Relaxed surfaces of LaCo2Si2 (I4/mmm)

Miller indices refer to the conventional cell with roughly a = 4.0 Å, c = 10.0 Å. A slab's termination, or an adsorbate's site, needn't be the most stable one. Unless it was free, the lattice is the bulk crystal's, which may come from another functional.

A (001) slab (16 Co, 8 La and 16 Si atoms), relaxed in RPBE:
40
Lattice="5.6535 0 0 0 11.3073 0 0 0 25.9562" pbc="T T F"
La 2.827 2.87 8.071
La 0 11.264 8.071
Si 2.827 0.019 9.178
Si 0 2.808 9.178
Si 2.827 5.679 9.398
Si 0 8.455 9.398
Co 1.413 1.413 10.391
Co 4.24 1.413 10.391
Co 1.384 4.237 10.405
Co 4.269 4.237 10.405
Co 1.442 9.897 10.405
Co 4.211 9.897 10.405
Co 1.413 7.067 10.481
Co 4.24 7.067 10.481
Si 0 0.001 11.54
Si 2.827 2.825 11.54
Si 0 5.644 11.59
Si 2.827 8.49 11.59
La 2.827 0.006 12.931
La 0 2.821 12.931
La 2.827 5.659 13.025
La 0 8.475 13.025
Si 2.827 2.837 14.366
Si 0 5.655 14.417
Si 2.827 8.479 14.417
Si 0 11.298 14.366
Co 1.413 1.413 15.475
Co 4.24 1.413 15.475
Co 1.442 4.244 15.551
Co 4.211 4.244 15.551
Co 1.413 7.067 15.565
Co 4.24 7.067 15.565
Co 1.384 9.89 15.551
Co 4.269 9.89 15.551
Si 2.827 0.025 16.558
Si 0 2.801 16.558
Si 2.827 5.672 16.778
Si 0 8.462 16.778
La 0 5.61 17.885
La 2.827 8.524 17.885

A (001) slab with H added as an adsorbate (16 Co, 1 H, 8 La and 16 Si atoms), relaxed in RPBE with the first 26 atoms held:
41
Lattice="5.6535 0 0 0 11.3073 0 0 0 25.9562" pbc="T T F"
La 2.827 2.87 6.821
La 0 11.264 6.821
Si 2.827 0.019 7.928
Si 0 2.808 7.928
Si 2.827 5.679 8.148
Si 0 8.455 8.148
Co 1.413 1.413 9.141
Co 4.24 1.413 9.141
Co 1.384 4.237 9.155
Co 4.269 4.237 9.155
Co 1.413 7.067 9.231
Co 4.24 7.067 9.231
Co 1.442 9.897 9.155
Co 4.211 9.897 9.155
Si 0 0.001 10.29
Si 2.827 2.825 10.29
Si 0 5.644 10.34
Si 2.827 8.49 10.34
La 2.827 0.006 11.681
La 0 2.821 11.681
La 2.827 5.659 11.775
La 0 8.475 11.775
Si 2.827 2.837 13.116
Si 0 11.298 13.116
Si 0 5.655 13.167
Si 2.827 8.479 13.167
Co 1.413 1.414 14.231
Co 4.24 1.414 14.229
Co 1.428 4.233 14.271
Co 4.209 4.243 14.299
Co 1.414 7.067 14.299
Co 4.24 7.067 14.337
Co 1.4 9.902 14.27
Co 4.271 9.892 14.299
Si 2.828 0.013 15.305
Si 5.652 2.815 15.305
Si 2.788 5.648 15.485
Si 0.04 8.487 15.482
La 5.558 5.685 16.752
La 2.925 8.452 16.752
H 4.251 7.078 18.152

A (001) slab with H added as an adsorbate (16 Co, 1 H, 8 La and 16 Si atoms), relaxed in RPBE with the first 26 atoms held:
41
Lattice="5.6535 0 0 0 11.3073 0 0 0 25.9562" pbc="T T F"
La 2.827 2.87 6.821
La 0 11.264 6.821
Si 2.827 0.019 7.928
Si 0 2.808 7.928
Si 2.827 5.679 8.148
Si 0 8.455 8.148
Co 1.413 1.413 9.141
Co 4.24 1.413 9.141
Co 1.384 4.237 9.155
Co 4.269 4.237 9.155
Co 1.413 7.067 9.231
Co 4.24 7.067 9.231
Co 1.442 9.897 9.155
Co 4.211 9.897 9.155
Si 0 0.001 10.29
Si 2.827 2.825 10.29
Si 0 5.644 10.34
Si 2.827 8.49 10.34
La 2.827 0.006 11.681
La 0 2.821 11.681
La 2.827 5.659 11.775
La 0 8.475 11.775
Si 2.827 2.837 13.116
Si 0 11.298 13.116
Si 0 5.655 13.167
Si 2.827 8.479 13.167
Co 1.434 1.393 14.235
Co 4.22 1.393 14.235
Co 1.438 4.241 14.305
Co 4.216 4.241 14.305
Co 1.412 7.071 14.312
Co 4.242 7.071 14.312
Co 1.407 9.909 14.299
Co 4.246 9.909 14.299
Si 0 2.768 15.295
Si 2.827 0.032 15.424
Si 2.827 5.682 15.521
Si 0 8.497 15.506
La 0 5.636 16.627
La 2.827 8.587 16.65
H 2.827 11.067 16.997

A (001) slab with H added as an adsorbate (16 Co, 1 H, 8 La and 16 Si atoms), relaxed in RPBE with the first 26 atoms held:
41
Lattice="5.6535 0 0 0 11.3073 0 0 0 25.9562" pbc="T T F"
La 2.827 2.87 6.821
La 0 11.264 6.821
Si 2.827 0.019 7.928
Si 0 2.808 7.928
Si 2.827 5.679 8.148
Si 0 8.455 8.148
Co 1.413 1.413 9.141
Co 4.24 1.413 9.141
Co 1.384 4.237 9.155
Co 4.269 4.237 9.155
Co 1.413 7.067 9.231
Co 4.24 7.067 9.231
Co 1.442 9.897 9.155
Co 4.211 9.897 9.155
Si 0 0.001 10.29
Si 2.827 2.825 10.29
Si 0 5.644 10.34
Si 2.827 8.49 10.34
La 2.827 0.006 11.681
La 0 2.821 11.681
La 2.827 5.659 11.775
La 0 8.475 11.775
Si 2.827 2.837 13.116
Si 0 11.298 13.116
Si 0 5.655 13.167
Si 2.827 8.479 13.167
Co 1.414 1.415 14.229
Co 4.239 1.415 14.229
Co 1.442 4.245 14.308
Co 4.211 4.245 14.308
Co 1.424 7.059 14.33
Co 4.229 7.059 14.33
Co 1.395 9.899 14.313
Co 4.258 9.899 14.313
Si 2.827 0.038 15.326
Si 0 2.803 15.307
Si 0 8.463 15.41
Si 2.827 5.656 15.554
La 2.827 8.502 16.641
La 0 5.613 16.652
H 0 8.185 17.11

A (001) slab with N added as an adsorbate (16 Co, 8 La, 1 N and 16 Si atoms), relaxed in RPBE with the first 26 atoms held:
41
Lattice="5.6535 0 0 0 11.3073 0 0 0 25.9562" pbc="T T F"
La 2.827 2.87 6.821
La 0 11.264 6.821
Si 2.827 0.019 7.928
Si 0 2.808 7.928
Si 2.827 5.679 8.148
Si 0 8.455 8.148
Co 1.413 1.413 9.141
Co 4.24 1.413 9.141
Co 1.384 4.237 9.155
Co 4.269 4.237 9.155
Co 1.413 7.067 9.231
Co 4.24 7.067 9.231
Co 1.442 9.897 9.155
Co 4.211 9.897 9.155
Si 0 0.001 10.29
Si 2.827 2.825 10.29
Si 0 5.644 10.34
Si 2.827 8.49 10.34
La 2.827 0.006 11.681
La 0 2.821 11.681
La 2.827 5.659 11.775
La 0 8.475 11.775
Si 2.827 2.837 13.116
Si 0 11.298 13.116
Si 0 5.655 13.167
Si 2.827 8.479 13.167
Co 1.414 1.414 14.227
Co 4.245 1.418 14.228
Co 1.452 4.265 14.291
Co 4.205 4.26 14.289
Co 1.437 7.046 14.259
Co 4.233 7.061 14.311
Co 1.386 9.873 14.296
Co 4.276 9.872 14.302
Si 2.834 0.002 15.275
Si 0.005 2.837 15.274
Si 2.831 5.673 15.547
Si 5.646 8.457 15.49
La 5.643 5.737 16.809
La 2.662 8.523 16.818
N 0.362 8.011 17.172

A (001) slab with N added as an adsorbate (16 Co, 8 La, 1 N and 16 Si atoms), relaxed in RPBE with the first 26 atoms held:
41
Lattice="5.6535 0 0 0 11.3073 0 0 0 25.9562" pbc="T T F"
La 2.827 2.87 6.821
La 0 11.264 6.821
Si 2.827 0.019 7.928
Si 0 2.808 7.928
Si 2.827 5.679 8.148
Si 0 8.455 8.148
Co 1.413 1.413 9.141
Co 4.24 1.413 9.141
Co 1.384 4.237 9.155
Co 4.269 4.237 9.155
Co 1.413 7.067 9.231
Co 4.24 7.067 9.231
Co 1.442 9.897 9.155
Co 4.211 9.897 9.155
Si 0 0.001 10.29
Si 2.827 2.825 10.29
Si 0 5.644 10.34
Si 2.827 8.49 10.34
La 2.827 0.006 11.681
La 0 2.821 11.681
La 2.827 5.659 11.775
La 0 8.475 11.775
Si 2.827 2.837 13.116
Si 0 11.298 13.116
Si 0 5.655 13.167
Si 2.827 8.479 13.167
Co 1.413 1.414 14.23
Co 4.241 1.414 14.23
Co 1.45 4.264 14.289
Co 4.203 4.264 14.289
Co 1.428 7.054 14.282
Co 4.225 7.054 14.282
Co 1.383 9.874 14.299
Co 4.27 9.874 14.299
Si 0 2.838 15.269
Si 2.827 11.305 15.285
Si 2.827 5.677 15.548
Si 0 8.466 15.49
La 0 5.758 16.844
La 2.827 8.5 16.778
N 0 8.027 17.191
